Relaxed structures from a DFT study of an N vacancy near the interface of Si3N4 on the polar faces of GaN

They can include metastable forms and reference structures, such as a clean host or a free molecule. Learned potentials proposed many of the starting structures, and made any amorphous part.

A periodic cell (Ga75H21N145Si50, charge -3), relaxed in r2SCAN:
291
Lattice="11.4786 0 0 -0.4415 11.4701 0 -0.2932 -0.2245 23.9293" pbc="T T T"
H 7.175 10.283 0.01
N 10.318 1.065 0.227
N 0.053 6.627 0.529
N 9.21 4.426 0.642
N 1.714 0.415 0.844
N 7.027 1.957 0.773
N 0.773 3.552 0.818
N 6.151 4.956 0.792
N 2.179 8.842 0.847
N 10.559 9.599 0.79
N 4.307 11.076 0.785
N 3.857 2.698 0.856
N 3.072 5.756 0.883
N 5.275 8.056 0.921
N 8.314 7.333 0.951
N 7.412 10.387 0.985
Ga 0.379 1.647 1.342
Ga 8.854 2.348 1.323
Ga 9.241 10.966 1.302
Ga 10.941 4.835 1.44
Ga 1.792 7.012 1.382
Ga 10.149 7.823 1.373
Ga 0.843 10.176 1.405
Ga 6.557 0.281 1.489
Ga 3.376 0.886 1.493
Ga 5.748 3.131 1.462
Ga 2.582 4.063 1.488
Ga 7.89 5.514 1.497
Ga 4.768 6.234 1.452
Ga 3.927 9.326 1.514
Ga 7.018 8.607 1.583
N 0.269 1.746 3.305
N 11.043 4.902 3.336
N 10.111 7.852 3.331
N 9.194 10.924 3.262
N 6.439 0.099 3.41
N 3.427 0.935 3.44
N 5.711 3.189 3.419
N 2.58 3.978 3.428
N 7.913 5.499 3.415
N 4.834 6.275 3.418
N 1.719 7.097 3.365
N 3.889 9.325 3.43
N 0.802 10.123 3.379
N 7.004 8.584 3.484
Ga 9.623 1.639 3.609
Ga 1.579 0.482 3.981
Ga 3.924 2.712 4.04
Ga 0.76 3.484 3.975
Ga 9.287 4.123 4.014
Ga 6.144 4.973 4.04
Ga 3.024 5.786 3.989
Ga -0.035 6.624 4.021
Ga 8.363 7.301 4.021
Ga 2.104 8.865 4.029
Ga 10.487 9.698 3.966
Ga 7.464 10.443 3.989
Ga 7.143 1.861 4.058
Ga 5.233 8.063 4.063
Ga 4.289 11.126 4.072
N 10.507 9.661 5.949
N 1.658 0.471 5.974
N 10.058 1.254 6.023
N 3.879 2.747 6.003
N 0.791 3.524 5.959
N 9.203 4.324 6.043
N 6.103 5.031 5.996
N 3.009 5.808 5.967
N -0.072 6.6 5.984
N 8.329 7.354 5.976
N 5.211 8.096 6.009
N 2.11 8.883 5.99
N 7.427 10.421 5.969
N 4.308 11.154 6.029
N 6.943 1.978 6.066
Ga 6.532 0.199 6.623
Ga 3.412 0.969 6.618
Ga 0.315 1.741 6.591
Ga 8.746 2.502 6.578
Ga 5.644 3.246 6.625
Ga 2.547 4.021 6.591
Ga 10.966 4.801 6.601
Ga 7.874 5.568 6.588
Ga 4.774 6.297 6.598
Ga 1.699 7.092 6.594
Ga 10.089 7.894 6.594
Ga 6.997 8.639 6.566
Ga 3.875 9.369 6.616
Ga 0.781 10.169 6.61
Ga 9.197 10.966 6.569
N 7.853 5.587 8.543
N 6.982 8.634 8.53
N 6.525 0.188 8.603
N 3.429 0.974 8.596
N 0.383 1.74 8.621
N 8.733 2.514 8.585
N 5.637 3.255 8.593
N 2.562 4.028 8.572
N 10.99 4.803 8.578
N 4.771 6.299 8.562
N 1.707 7.098 8.55
N 10.098 7.912 8.564
N 3.877 9.36 8.57
N 0.805 10.161 8.607
N 9.197 10.911 8.585
Ga 9.189 4.312 9.118
Ga -0.066 6.611 9.138
Ga 8.322 7.369 9.123
Ga 5.225 8.09 9.136
Ga 10.07 1.239 9.168
Ga 6.976 1.986 9.181
Ga 3.875 2.759 9.222
Ga 0.819 3.518 9.242
Ga 6.111 5.031 9.169
Ga 2.999 5.806 9.195
Ga 2.118 8.869 9.217
Ga 7.436 10.401 9.183
Ga 4.299 11.147 9.178
Ga 1.687 0.459 9.282
Ga 10.528 9.692 9.267
N 8.34 7.39 11.05
N 10.057 1.251 11.137
N 9.189 4.355 11.063
N 6.131 4.998 11.129
N -0.066 6.648 11.069
N 5.24 8.055 11.086
N 4.263 11.1 11.128
N 6.979 1.964 11.173
N 3.882 2.765 11.192
N 2.997 5.81 11.153
N 2.138 8.839 11.186
N 7.424 10.397 11.167
N 1.717 0.441 11.299
N 0.82 3.537 11.26
N 10.553 9.753 11.328
Ga 10.951 4.877 11.642
Ga 6.473 0.157 11.708
Ga 8.764 2.572 11.681
Ga 7.866 5.633 11.712
Ga 4.787 6.262 11.705
Ga 10.087 7.911 11.73
Ga 6.993 8.597 11.705
Ga 3.924 9.288 11.746
Ga 5.662 3.228 11.771
Ga 1.668 7.059 11.813
Ga 9.124 11.009 11.847
Ga 3.492 0.976 11.861
Ga 0.334 1.722 11.856
Ga 2.59 4.062 11.925
Ga 0.921 10.112 12.003
H 0.181 1.539 13.398
N 6.093 -0.038 13.541
H 3.879 1.161 13.471
N 8.935 2.956 13.545
N 10.788 5.204 13.587
N 8.077 5.781 13.639
N 5.002 6.108 13.607
N 9.995 7.823 13.634
N 6.981 8.283 13.599
N 1.4 7.126 13.744
N 4.059 8.677 13.749
N 2.948 4.277 13.803
N 9.011 -0.002 13.937
N 5.573 3.143 13.861
H -0.018 4.54 13.995
N 1.584 9.812 13.958
H 6.546 3.378 14.088
Si 9.144 4.573 14.075
Si 8.399 7.421 14.148
H 4.264 9.618 14.121
Si 5.495 7.611 14.195
Si 4.557 4.648 14.349
Si -0.221 6.837 14.262
H 0.444 2.666 14.435
Si 5.543 1.308 14.531
Si 2.388 8.331 14.481
H 9.315 10.97 14.473
Si 6.947 11.176 14.615
Si 8.814 1.713 14.697
N 0.552 3.394 15.149
Si 0.906 10.594 15.242
N 7.227 1.374 15.253
Si 2.175 3.901 15.266
N 1.525 0.803 15.487
N 9.198 4.325 15.745
N 10.679 10.636 15.653
N 3.367 2.73 15.842
N 4.642 0.439 15.899
N 10.089 1.832 15.887
N 5.695 7.645 15.907
N 8.47 7.858 15.856
N 6.587 10.171 15.926
N -0.386 6.784 16.011
N 4.713 4.826 16.08
Si 10.609 3.453 16.164
N 2.805 8.033 16.172
Si -0.106 0.8 16.251
Si 3.018 1.168 16.275
H 9.053 5.119 16.355
N 1.957 5.248 16.397
Si 7.039 8.586 16.441
Si 9.808 7.581 16.895
Si 4.378 7.921 16.904
N 1.296 10.028 16.887
Si 5.27 10.861 16.918
H 6.415 2.039 17.041
Si 4.543 3.333 16.969
Si 0.502 5.747 17.15
Si 3.454 5.387 17.2
Si -0.36 10.199 17.28
N 4.248 9.571 17.526
N 11.074 4.207 17.599
Si 2.511 9.161 17.6
N 5.699 2.35 17.702
H 6.823 6.042 17.831
N 2.591 1.35 17.919
N 10.312 8.914 17.922
N -0.14 0.32 17.965
N 9.404 6.43 18.084
N 4.073 6.689 18.097
N 7.087 8.763 18.149
N 6.851 0.118 18.166
N 3.507 3.993 18.187
H 2.062 0.607 18.347
H 8.719 2.148 18.635
N 0.612 6.745 18.577
Si 7.933 5.989 18.796
Si 2.69 2.725 18.934
Si 7.372 10.359 18.877
Si 10.06 3.884 19.04
N 9.639 2.205 19.062
Si 5.907 1.276 19.151
N 8.358 4.423 19.331
N 2.114 8.842 19.325
Si 10.369 0.693 19.381
Si 10.577 6.508 19.373
N 8.987 10.673 19.46
Si 10.115 9.299 19.63
Si 6.51 8.122 19.724
Si 4.286 6.267 19.828
N 4.984 -0.072 19.943
N 1.32 3.032 19.948
Si 1.61 7.262 19.94
N 3.845 2.284 20.1
N 10.939 4.968 20.055
N 5.428 4.893 20.156
N 7.508 6.858 20.242
N 2.574 5.856 20.26
N 9.904 7.775 20.299
N 4.901 7.914 20.267
N 6.644 9.749 20.31
N 6.412 2.473 20.357
Si 7.124 4.037 20.446
N 2.159 0.316 20.487
Si 1.129 4.646 20.616
N -0.02 9.892 20.573
Si 1.727 10.061 20.577
Si 3.788 0.728 20.802
Si 4.906 3.361 20.766
Si 4.786 9.735 20.807
N 11.01 0.937 21.042
Si 1.141 1.596 21.033
H -0.376 10.725 21.066
N 0.712 7.359 21.539
Si 8.712 7.373 21.473
H 0.169 8.221 21.506
N 3.141 9.873 21.664
Si 7.268 10.109 21.915
N 8.354 0.297 22.049
N 7.373 4.298 22.166
N 0.781 4.822 22.312
N 9.563 6.028 22.33
N 8.216 8.757 22.291
H 7.563 0.864 22.373
N 4.526 3.62 22.418
N 5.528 10.143 22.392
N 4.087 0.929 22.47
Si 9.842 1.209 22.458
N 1.687 2.292 22.515
N 10.141 3.018 22.47
H 5.502 6.083 22.583
Si -0.153 6.232 22.666
Si 8.989 4.38 22.836
Si 0.377 3.335 23.038
Si 5.806 4.691 22.984
Si 4.056 10.821 22.981
Si 3.437 2.388 23.073
H 10.216 9.377 23.699
H 5.016 7.874 23.831
H 1.935 8.626 23.756
H 7.967 7.228 23.868

A periodic cell (Ga75H21N145Si50, charge -2, net moment 1 μB), relaxed in r2SCAN:
291
Lattice="11.4786 0 0 -0.4415 11.4701 0 -0.2932 -0.2245 23.9293" pbc="T T T"
H 7.242 10.428 0.049
Ga 8.305 2.432 0.066
N 10.322 1.092 0.353
N 0.049 6.625 0.528
N 9.185 4.45 0.604
N 1.748 0.408 0.846
N 0.795 3.568 0.827
N 6.134 4.985 0.766
N 10.54 9.616 0.827
N 4.322 11.077 0.803
N 3.831 2.718 0.854
N 3.076 5.774 0.903
N 8.303 7.343 0.949
N 5.279 8.089 0.919
N 2.175 8.841 0.854
N 7.43 10.434 1.04
N 6.957 1.995 1.211
Ga 0.419 1.653 1.298
Ga 10.141 7.816 1.346
Ga 9.258 11.031 1.322
Ga 10.901 4.797 1.406
Ga 4.768 6.274 1.436
Ga 1.775 7.011 1.377
Ga 0.844 10.179 1.392
Ga 3.4 0.897 1.486
Ga 5.62 3.233 1.508
Ga 2.569 4.084 1.489
Ga 7.878 5.517 1.467
Ga 3.916 9.331 1.518
Ga 6.517 0.241 1.564
Ga 7.028 8.629 1.562
N 0.399 1.725 3.303
N 10.907 4.797 3.331
N 10.093 7.856 3.321
N 9.21 11.037 3.323
N 3.476 0.941 3.439
N 5.542 3.302 3.436
N 2.535 4.01 3.432
N 7.892 5.46 3.393
N 4.817 6.33 3.409
N 1.67 7.074 3.367
N 3.898 9.362 3.439
N 0.804 10.113 3.375
N 6.522 0.199 3.495
N 7.021 8.61 3.478
Ga 1.672 0.441 3.982
Ga 10.07 1.413 3.987
Ga 7.023 2.087 3.953
Ga 0.757 3.501 3.976
Ga 9.149 3.954 3.983
Ga 6.103 5.029 4.043
Ga 3.017 5.804 3.985
Ga -0.094 6.562 3.997
Ga 8.355 7.274 4.004
Ga 2.101 8.846 4.026
Ga 10.502 9.68 3.967
Ga 7.472 10.446 4.033
Ga 3.839 2.734 4.072
Ga 5.238 8.093 4.064
Ga 4.335 11.156 4.1
N 10.511 9.635 5.941
N 1.67 0.446 5.973
N 10.079 1.211 5.998
N 6.959 1.965 6.005
N 3.867 2.732 6.022
N 0.789 3.497 5.957
N 9.187 4.238 5.97
N 6.096 5.024 5.991
N 3.009 5.797 5.961
N -0.087 6.559 5.962
N 8.328 7.32 5.96
N 5.216 8.089 6.007
N 2.111 8.86 5.983
N 7.444 10.4 5.991
N 4.315 11.142 6.043
Ga 6.538 0.193 6.616
Ga 3.42 0.952 6.642
Ga 0.359 1.722 6.626
Ga 8.728 2.465 6.611
Ga 5.647 3.231 6.61
Ga 2.545 4.018 6.605
Ga 10.946 4.763 6.576
Ga 7.876 5.526 6.559
Ga 4.77 6.292 6.603
Ga 1.687 7.068 6.585
Ga 10.088 7.861 6.584
Ga 7 8.608 6.575
Ga 3.875 9.353 6.621
Ga 0.789 10.141 6.616
Ga 9.207 10.906 6.613
N 10.978 4.777 8.548
N 7.867 5.554 8.511
N 1.702 7.077 8.537
N 10.098 7.892 8.548
N 6.987 8.613 8.529
N 6.531 0.174 8.592
N 3.43 0.955 8.602
N 0.379 1.718 8.615
N 8.742 2.48 8.576
N 5.645 3.231 8.573
N 2.559 4.013 8.573
N 4.774 6.281 8.558
N 3.877 9.343 8.567
N 0.804 10.139 8.599
N 9.204 10.895 8.588
Ga 9.191 4.288 9.127
Ga -0.069 6.586 9.129
Ga 8.325 7.34 9.116
Ga 5.225 8.073 9.141
Ga 10.076 1.215 9.201
Ga 6.974 1.965 9.193
Ga 3.878 2.743 9.225
Ga 0.817 3.506 9.244
Ga 6.117 5.01 9.16
Ga 3 5.793 9.198
Ga 2.118 8.847 9.219
Ga 7.434 10.383 9.192
Ga 4.303 11.128 9.186
Ga 1.691 0.433 9.292
Ga 10.534 9.666 9.279
N 8.34 7.369 11.037
N 10.058 1.235 11.148
N 9.191 4.335 11.058
N 6.135 4.979 11.117
N 2.999 5.796 11.148
N -0.065 6.628 11.055
N 5.241 8.041 11.081
N 4.267 11.085 11.127
N 6.984 1.952 11.169
N 3.885 2.749 11.185
N 2.138 8.825 11.179
N 7.425 10.386 11.167
N 1.709 0.421 11.281
N 0.821 3.521 11.251
N 10.55 9.734 11.321
Ga 10.954 4.862 11.649
Ga 6.47 0.147 11.719
Ga 8.765 2.558 11.696
Ga 7.866 5.616 11.716
Ga 4.791 6.247 11.703
Ga 10.087 7.889 11.726
Ga 6.995 8.579 11.7
Ga 3.924 9.274 11.749
Ga 5.66 3.211 11.774
Ga 1.669 7.044 11.811
Ga 3.482 0.957 11.875
Ga 0.342 1.706 11.861
Ga 2.597 4.048 11.927
Ga 9.124 10.991 11.869
Ga 0.923 10.095 12.01
H 0.199 1.522 13.4
H 3.769 1.116 13.455
N 8.944 2.951 13.549
N 6.106 -0.009 13.554
N 10.795 5.198 13.583
N 8.083 5.772 13.635
N 5.014 6.1 13.599
N 9.999 7.814 13.624
N 6.987 8.277 13.59
N 1.405 7.122 13.734
N 4.062 8.675 13.74
N 2.96 4.272 13.798
N 9.03 -0.01 13.936
N 5.584 3.129 13.864
H -0.011 4.534 14
N 1.575 9.809 13.951
H 6.558 3.376 14.078
Si 9.153 4.57 14.081
Si 8.404 7.416 14.147
H 4.266 9.613 14.12
Si 5.499 7.607 14.191
Si -0.214 6.834 14.258
H 0.46 2.661 14.445
Si 4.566 4.644 14.352
Si 2.387 8.331 14.479
H 9.332 10.966 14.484
Si 5.601 1.324 14.579
Si 6.965 11.172 14.622
Si 8.842 1.712 14.707
N 0.563 3.401 15.145
Si 0.906 10.601 15.241
N 7.263 1.372 15.278
Si 2.187 3.902 15.268
N 1.536 0.808 15.491
N 9.213 4.327 15.748
N 10.683 10.648 15.656
N 3.382 2.734 15.844
N 4.665 0.455 15.907
N 10.11 1.839 15.892
N 5.699 7.649 15.897
N 8.477 7.856 15.85
N 6.599 10.173 15.929
N -0.373 6.788 16.002
N 4.728 4.826 16.078
Si 10.627 3.46 16.17
N 2.809 8.04 16.163
Si -0.092 0.806 16.272
Si 3.03 1.173 16.279
H 9.066 5.121 16.358
N 1.971 5.254 16.391
Si 7.046 8.585 16.44
Si 9.822 7.587 16.888
Si 4.381 7.926 16.896
N 1.299 10.03 16.878
Si 5.283 10.863 16.93
Si 4.559 3.336 16.975
H 6.45 2.057 17.08
Si 0.518 5.756 17.148
Si 3.466 5.386 17.198
Si -0.355 10.206 17.285
N 4.253 9.574 17.52
N -0.383 4.215 17.601
Si 2.516 9.173 17.598
N 5.715 2.363 17.721
H 6.85 6.025 17.789
N 2.602 1.35 17.924
N 10.318 8.916 17.916
N -0.129 0.322 17.981
N 9.427 6.432 18.072
N 4.085 6.691 18.086
N 7.083 8.76 18.144
N 6.839 0.114 18.186
N 3.521 3.995 18.19
H 2.042 0.62 18.338
H 8.765 2.158 18.565
N 0.626 6.763 18.57
Si 7.952 5.984 18.764
Si 2.715 2.721 18.944
Si 7.369 10.354 18.893
Si 10.084 3.889 19.047
N 9.652 2.213 19.057
Si 5.892 1.28 19.173
N 8.379 4.427 19.319
N 2.117 8.868 19.324
Si 10.375 0.705 19.417
Si 10.593 6.52 19.369
N 8.985 10.677 19.441
Si 10.109 9.31 19.622
Si 6.505 8.1 19.705
Si 4.288 6.261 19.816
Si 1.625 7.286 19.93
N 4.994 -0.098 19.976
N 1.37 3.051 19.971
N 3.91 2.252 20.072
N 10.971 4.981 20.056
N 5.434 4.885 20.152
N 2.586 5.875 20.245
N 7.513 6.839 20.209
N 9.899 7.784 20.293
N 4.897 7.896 20.264
N 6.643 9.709 20.32
N 6.455 2.471 20.385
Si 7.14 4.061 20.434
N 2.156 0.335 20.515
Si 1.169 4.67 20.613
N -0.037 9.918 20.57
Si 1.708 10.08 20.582
Si 3.793 0.712 20.82
Si 4.938 3.349 20.769
Si 4.776 9.7 20.816
N 10.985 0.978 21.07
Si 1.115 1.612 21.053
H -0.401 10.76 21.057
Si 8.714 7.328 21.457
N 0.724 7.396 21.525
H 0.165 8.248 21.481
N 3.123 9.872 21.676
H 7.596 0.702 21.887
Si 7.253 9.974 21.942
N 8.394 0.09 22.071
N 7.389 4.41 22.141
N 0.885 4.886 22.32
N 9.614 6.038 22.309
N 4.55 3.617 22.418
N 8.159 8.622 22.356
N 5.509 10.06 22.419
N 4.117 0.925 22.491
N 1.724 2.312 22.524
N 10.289 3.126 22.467
Si 9.659 1.35 22.58
H 5.44 6.132 22.569
Si -0.112 6.254 22.646
Si 9.048 4.42 22.799
Si 5.796 4.749 22.945
Si 0.45 3.398 23.029
Si 4.059 10.797 22.982
Si 3.444 2.392 23.064
H 10.181 9.418 23.736
H 5.021 7.928 23.829
H 1.941 8.621 23.762
H 7.957 7.269 23.863

A periodic cell (Ga75H21N145Si50, charge -2, net moment 1 μB), relaxed in r2SCAN:
291
Lattice="11.4786 0 0 -0.4415 11.4701 0 -0.2932 -0.2245 23.9293" pbc="T T T"
H 7.132 10.344 0.022
N 10.338 1.049 0.241
N 0.045 6.612 0.543
N 9.196 4.462 0.653
N 0.767 3.55 0.833
N 6.131 4.983 0.778
N 10.574 9.587 0.783
N 4.341 11.102 0.802
N 1.735 0.417 0.869
N 7.101 2.015 0.943
N 3.867 2.712 0.858
N 3.059 5.762 0.879
N 8.303 7.37 0.932
N 5.268 8.076 0.913
N 2.188 8.845 0.851
N 7.409 10.415 0.992
Ga 0.391 1.642 1.334
Ga 9.251 10.95 1.251
Ga 10.919 4.82 1.45
Ga 4.75 6.258 1.437
Ga 1.78 7.014 1.379
Ga 10.143 7.813 1.358
Ga 0.854 10.174 1.399
Ga 6.58 0.318 1.525
Ga 3.399 0.901 1.495
Ga 8.915 2.427 1.476
Ga 5.738 3.177 1.478
Ga 2.578 4.069 1.482
Ga 7.86 5.56 1.468
Ga 3.931 9.348 1.514
Ga 7.007 8.631 1.571
N 9.211 10.851 3.248
N 0.311 1.713 3.329
N 10.1 7.823 3.32
N 3.454 0.947 3.441
N 5.633 3.262 3.423
N 2.534 3.988 3.425
N 10.898 4.795 3.369
N 7.82 5.605 3.383
N 4.78 6.321 3.406
N 1.664 7.075 3.365
N 3.896 9.37 3.432
N 0.81 10.111 3.374
N 6.524 0.231 3.461
N 6.979 8.63 3.475
Ga 9.874 1.301 3.735
Ga 1.637 0.452 3.988
Ga 3.887 2.733 4.048
Ga 0.741 3.479 3.987
Ga 9.027 4.13 3.964
Ga 6.081 5.034 4.033
Ga 2.994 5.793 3.989
Ga -0.091 6.556 4.02
Ga 8.335 7.347 4.018
Ga 2.107 8.851 4.025
Ga 10.519 9.635 3.966
Ga 7.451 10.451 4.005
Ga 7.156 2.074 4.067
Ga 5.216 8.087 4.063
Ga 4.343 11.173 4.078
N 10.059 1.238 5.915
N 10.511 9.647 5.94
N 1.666 0.455 5.973
N 3.871 2.746 6.006
N 0.783 3.509 5.959
N 9.189 4.29 5.98
N 6.09 5.039 5.987
N 2.999 5.802 5.963
N -0.085 6.582 5.977
N 8.323 7.351 5.97
N 5.208 8.098 6.006
N 2.111 8.871 5.982
N 7.433 10.417 5.972
N 4.316 11.156 6.028
N 6.951 1.984 6.058
Ga 6.535 0.203 6.619
Ga 3.419 0.967 6.626
Ga 0.327 1.725 6.586
Ga 8.745 2.49 6.578
Ga 5.638 3.253 6.621
Ga 2.541 4.019 6.599
Ga 10.947 4.784 6.582
Ga 7.867 5.556 6.569
Ga 4.762 6.302 6.603
Ga 1.688 7.082 6.591
Ga 10.084 7.881 6.595
Ga 6.991 8.632 6.575
Ga 3.873 9.37 6.615
Ga 0.787 10.152 6.613
Ga 9.202 10.943 6.572
N 7.858 5.573 8.52
N 1.701 7.09 8.543
N 6.981 8.628 8.53
N 6.527 0.185 8.594
N 3.428 0.969 8.594
N 0.373 1.728 8.597
N 8.745 2.499 8.562
N 5.639 3.249 8.583
N 2.556 4.022 8.57
N 10.979 4.793 8.556
N 4.768 6.294 8.56
N 10.094 7.905 8.558
N 3.875 9.357 8.564
N 0.803 10.15 8.599
N 9.201 10.912 8.565
Ga 9.188 4.302 9.12
Ga -0.07 6.6 9.134
Ga 8.32 7.357 9.12
Ga 5.22 8.086 9.14
Ga 10.072 1.23 9.186
Ga 6.978 1.981 9.178
Ga 3.874 2.754 9.223
Ga 0.812 3.511 9.234
Ga 6.111 5.026 9.165
Ga 2.995 5.801 9.198
Ga 2.117 8.86 9.219
Ga 7.436 10.398 9.183
Ga 4.299 11.142 9.181
Ga 1.686 0.448 9.277
Ga 10.528 9.684 9.268
N 8.337 7.38 11.043
N 10.055 1.243 11.139
N 9.187 4.345 11.056
N 6.131 4.991 11.122
N -0.068 6.638 11.062
N 5.238 8.05 11.084
N 4.264 11.095 11.125
N 6.981 1.961 11.163
N 3.881 2.758 11.186
N 0.817 3.528 11.247
N 2.995 5.804 11.151
N 2.137 8.833 11.183
N 7.424 10.393 11.162
N 1.709 0.432 11.279
N 10.547 9.744 11.319
Ga 10.95 4.869 11.645
Ga 6.47 0.155 11.709
Ga 8.763 2.566 11.688
Ga 7.863 5.625 11.715
Ga 4.786 6.256 11.706
Ga 10.085 7.901 11.728
Ga 6.992 8.589 11.702
Ga 3.922 9.284 11.749
Ga 5.659 3.22 11.769
Ga 1.666 7.052 11.813
Ga 3.482 0.967 11.868
Ga 0.338 1.714 11.854
Ga 2.591 4.055 11.924
Ga 9.122 11 11.858
Ga 0.92 10.105 12.002
H 0.191 1.53 13.395
N 6.101 -0.021 13.545
H 3.804 1.133 13.457
N 8.94 2.95 13.546
N 10.79 5.199 13.585
N 8.079 5.775 13.638
N 5.007 6.103 13.605
N 9.996 7.818 13.63
N 6.983 8.28 13.596
N 1.401 7.122 13.742
N 4.06 8.675 13.747
N 2.951 4.273 13.8
N 9.022 -0.01 13.933
N 5.577 3.133 13.863
H -0.016 4.535 13.997
N 1.579 9.808 13.955
H 6.55 3.377 14.083
Si 9.148 4.57 14.079
Si 8.401 7.417 14.149
H 4.263 9.615 14.123
Si 5.497 7.608 14.196
Si -0.219 6.834 14.262
H 0.45 2.663 14.441
Si 4.559 4.645 14.352
Si 2.387 8.328 14.482
H 9.323 10.963 14.475
Si 5.58 1.316 14.558
Si 6.957 11.17 14.616
Si 8.83 1.709 14.701
N 0.555 3.395 15.149
Si 0.907 10.592 15.244
N 7.248 1.369 15.267
Si 2.179 3.901 15.268
N 1.53 0.8 15.491
N 9.203 4.322 15.747
N 10.681 10.636 15.658
N 3.372 2.732 15.845
N 4.655 0.447 15.902
N 10.1 1.83 15.892
N 5.697 7.644 15.907
N 8.472 7.854 15.857
N 6.592 10.169 15.927
N -0.383 6.783 16.011
N 4.716 4.826 16.083
Si 10.615 3.453 16.168
N 2.808 8.033 16.171
Si -0.098 0.799 16.26
Si 3.024 1.169 16.277
H 9.052 5.114 16.358
N 1.96 5.249 16.398
Si 7.042 8.583 16.444
Si 9.811 7.579 16.897
Si 4.379 7.921 16.903
N 1.298 10.025 16.889
Si 5.276 10.86 16.921
Si 4.547 3.334 16.975
H 6.428 2.048 17.058
Si 3.457 5.387 17.203
Si 0.507 5.747 17.152
Si -0.357 10.196 17.284
N 4.251 9.571 17.526
N 11.079 4.206 17.604
Si 2.514 9.161 17.605
N 5.704 2.354 17.713
H 6.825 6.042 17.836
N 2.598 1.346 17.922
N 10.315 8.912 17.926
N -0.134 0.317 17.974
N 9.407 6.428 18.086
N 4.074 6.69 18.1
N 6.854 0.116 18.171
N 3.509 3.993 18.192
N 7.089 8.763 18.152
H 2.063 0.604 18.345
H 8.734 2.144 18.625
N 0.617 6.745 18.582
Si 7.936 5.988 18.799
Si 2.693 2.722 18.937
Si 7.377 10.357 18.882
Si 10.065 3.883 19.044
N 9.644 2.204 19.072
Si 5.91 1.274 19.157
N 8.362 4.422 19.335
N 2.119 8.843 19.335
Si 10.374 0.691 19.39
Si 10.58 6.506 19.374
N 8.993 10.671 19.467
Si 10.121 9.297 19.634
Si 6.513 8.121 19.726
Si 4.288 6.268 19.83
Si 1.613 7.262 19.947
N 4.991 -0.077 19.956
N 1.329 3.029 19.96
N 3.852 2.279 20.1
N 10.944 4.967 20.062
N 5.433 4.892 20.158
N 7.512 6.859 20.246
N 2.577 5.856 20.269
N 9.91 7.773 20.303
N 4.904 7.915 20.273
N 6.65 9.747 20.318
N 6.418 2.469 20.369
Si 7.127 4.036 20.447
N 2.164 0.315 20.503
Si 1.134 4.645 20.621
N -0.016 9.891 20.583
Si 1.731 10.06 20.588
Si 3.794 0.728 20.809
Si 4.91 3.361 20.765
Si 4.792 9.732 20.816
Si 1.144 1.595 21.043
N 11.012 0.941 21.058
H -0.374 10.722 21.077
Si 8.717 7.372 21.474
H 0.168 8.218 21.517
N 0.714 7.357 21.554
N 3.149 9.875 21.682
Si 7.278 10.103 21.921
N 8.364 0.291 22.06
N 7.368 4.304 22.171
H 7.557 0.882 22.279
N 0.782 4.818 22.32
N 9.564 6.027 22.336
N 8.226 8.754 22.303
N 4.524 3.627 22.416
N 5.539 10.143 22.404
N 4.1 0.937 22.48
Si 9.842 1.209 22.476
N 1.686 2.29 22.531
N 10.134 3.017 22.497
H 5.494 6.101 22.567
Si -0.154 6.226 22.668
Si 8.982 4.384 22.843
Si 0.374 3.335 23.046
Si 5.796 4.71 22.968
Si 4.071 10.828 22.988
Si 3.438 2.397 23.072
H 10.239 9.358 23.691
H 5.008 7.9 23.823
H 1.949 8.619 23.759
H 7.96 7.294 23.851
